Relaxed point defects in Li8Ti18N27 (P-31m)

Each is one defect in a periodic cell, named by the atoms that it adds and removes. Nearby atoms may have rearranged, and its site needn't be the most stable one. Unless it was free, the lattice is the bulk crystal's, which may come from another functional.

One interstitial H atom (HLi24N81Ti54), relaxed in r2SCAN with the lattice free:
160
Lattice="0.0026 8.9924 0.0165 -7.789 4.494 0.0165 20.7502 0.0471 22.2862" pbc="T T T"
Li -5.143 3.128 0.034
Li -5.189 6.007 0.016
Li -0.133 6.02 0.034
Li -2.604 7.5 0.016
N 0.87 1.559 1.48
N -1.726 2.994 1.484
N -4.376 4.524 1.489
N 0.82 4.531 1.47
N -1.726 6.054 1.489
N -4.322 7.491 1.491
N 0.868 7.498 1.492
N -1.778 9.02 1.496
N -4.328 10.551 1.487
Ti 1.728 3.039 2.374
Ti -0.891 4.519 2.381
Ti -3.465 6.006 2.389
Ti 1.723 6.017 2.385
Ti -0.87 7.537 2.393
Ti -3.489 9.017 2.39
Ti 1.703 9.022 2.393
Ti -0.868 10.505 2.395
Ti -3.462 12.026 2.398
N 2.585 1.526 3.74
N -0.01 3.025 3.744
N -2.607 4.521 3.738
N 2.586 4.523 3.733
N -0.01 9.019 3.747
N -0.009 6.02 3.752
N -2.608 7.519 3.757
N 2.587 7.519 3.752
N -2.608 10.516 3.761
Ti 3.455 3.018 5.035
Ti 0.851 4.52 5.039
Ti -1.738 6.022 5.046
Ti 3.455 6.024 5.039
Ti 0.859 7.513 5.049
Ti 3.449 9.017 5.046
Ti -1.745 9.016 5.053
Ti 0.86 10.52 5.053
Ti -1.737 12.01 5.058
N 4.319 1.521 5.995
N 1.722 3.02 6.001
N -0.875 4.518 6.006
N 4.319 4.519 6.001
N 1.723 6.016 6.007
N -0.874 7.515 6.012
N 4.321 7.517 6.006
N 1.724 9.015 6.012
N -0.873 10.513 6.017
Li 5.185 3.018 7.404
Li 2.589 4.517 7.406
Li -0.007 6.014 7.416
Li 5.186 6.017 7.41
Li 2.591 7.514 7.416
Li -0.006 9.013 7.419
Li 5.187 9.014 7.413
Li 2.591 10.512 7.421
Li -0.006 12.01 7.426
N 6.052 1.519 8.864
N 3.455 3.017 8.869
N 0.859 4.515 8.875
N 6.052 4.516 8.87
N 3.456 6.015 8.875
N 0.86 7.512 8.881
N 6.053 7.514 8.875
N 3.457 9.012 8.881
N 0.861 10.51 8.886
Ti 6.919 3.016 9.807
Ti 4.322 4.514 9.812
Ti 1.726 6.012 9.818
Ti 6.92 6.013 9.813
Ti 4.323 7.511 9.818
Ti 1.727 9.009 9.824
Ti 6.92 9.011 9.818
Ti 4.324 10.509 9.824
Ti 1.728 12.007 9.829
N 7.785 1.515 11.133
N 5.189 3.013 11.138
N 2.592 4.511 11.144
N 7.786 4.513 11.138
N 5.189 6.011 11.144
N 2.593 7.509 11.149
N 7.787 7.51 11.144
N 5.19 9.008 11.15
N 2.594 10.506 11.155
Ti 11.249 1.514 12.458
Ti 8.652 3.013 12.464
Ti 6.055 4.51 12.469
Ti 11.249 4.512 12.464
Ti 8.653 6.01 12.469
Ti 6.056 7.508 12.475
Ti 11.25 7.509 12.468
Ti 8.654 9.007 12.474
Ti 6.057 10.505 12.48
N 12.115 3.011 13.402
N 9.52 4.509 13.407
N 6.923 6.007 13.412
N 12.116 6.009 13.408
N 9.52 7.507 13.413
N 6.924 9.005 13.419
N 12.117 9.006 13.413
N 9.521 10.504 13.419
N 6.924 12.002 13.424
Li 12.986 1.513 14.859
Li 10.387 3.007 14.861
Li 7.786 4.513 14.869
Li 12.983 4.508 14.871
Li 10.387 6.007 14.868
Li 7.786 7.502 14.876
Li 12.983 7.505 14.868
Li 10.386 9.005 14.872
Li 7.792 10.499 14.878
N 13.847 3.012 16.277
N 11.259 4.509 16.285
N 8.657 6.006 16.28
N 13.844 6.001 16.285
N 11.255 7.501 16.288
N 8.653 8.999 16.293
N 13.849 9.003 16.28
N 11.259 10.503 16.293
N 8.658 11.999 16.29
Ti 14.712 1.513 17.237
Ti 12.115 2.999 17.237
Ti 9.523 4.498 17.229
Ti 14.724 4.505 17.237
Ti 12.117 6.009 17.243
Ti 9.518 7.5 17.237
Ti 14.721 7.499 17.229
Ti 12.125 9.004 17.237
Ti 9.523 10.501 17.263
N 15.575 2.992 18.545
N 10.381 6.003 18.548
N 15.587 6.003 18.536
N 12.989 7.509 18.548
N 15.585 8.999 18.543
N 12.991 4.494 18.578
N 10.386 9.006 18.557
N 13.002 10.498 18.561
N 10.389 11.993 18.552
Ti 16.515 1.495 19.845
Ti 13.83 3.041 19.909
Ti 11.279 4.504 19.916
Ti 16.465 4.511 19.895
Ti 13.838 5.982 19.916
Ti 11.245 7.519 19.917
Ti 16.442 7.514 19.896
Ti 13.829 8.935 19.861
Ti 11.242 10.486 19.912
N 17.3 2.976 20.788
N 14.748 4.497 20.805
N 12.104 6.031 20.807
N 17.294 6.037 20.796
N 14.692 7.483 20.801
N 12.154 8.995 20.804
N 17.344 9.014 20.801
N 12.112 11.966 20.822
N 14.718 10.499 20.891
H 14.967 10.069 21.789
Li 18.165 1.548 22.287
Li 12.958 7.533 22.303
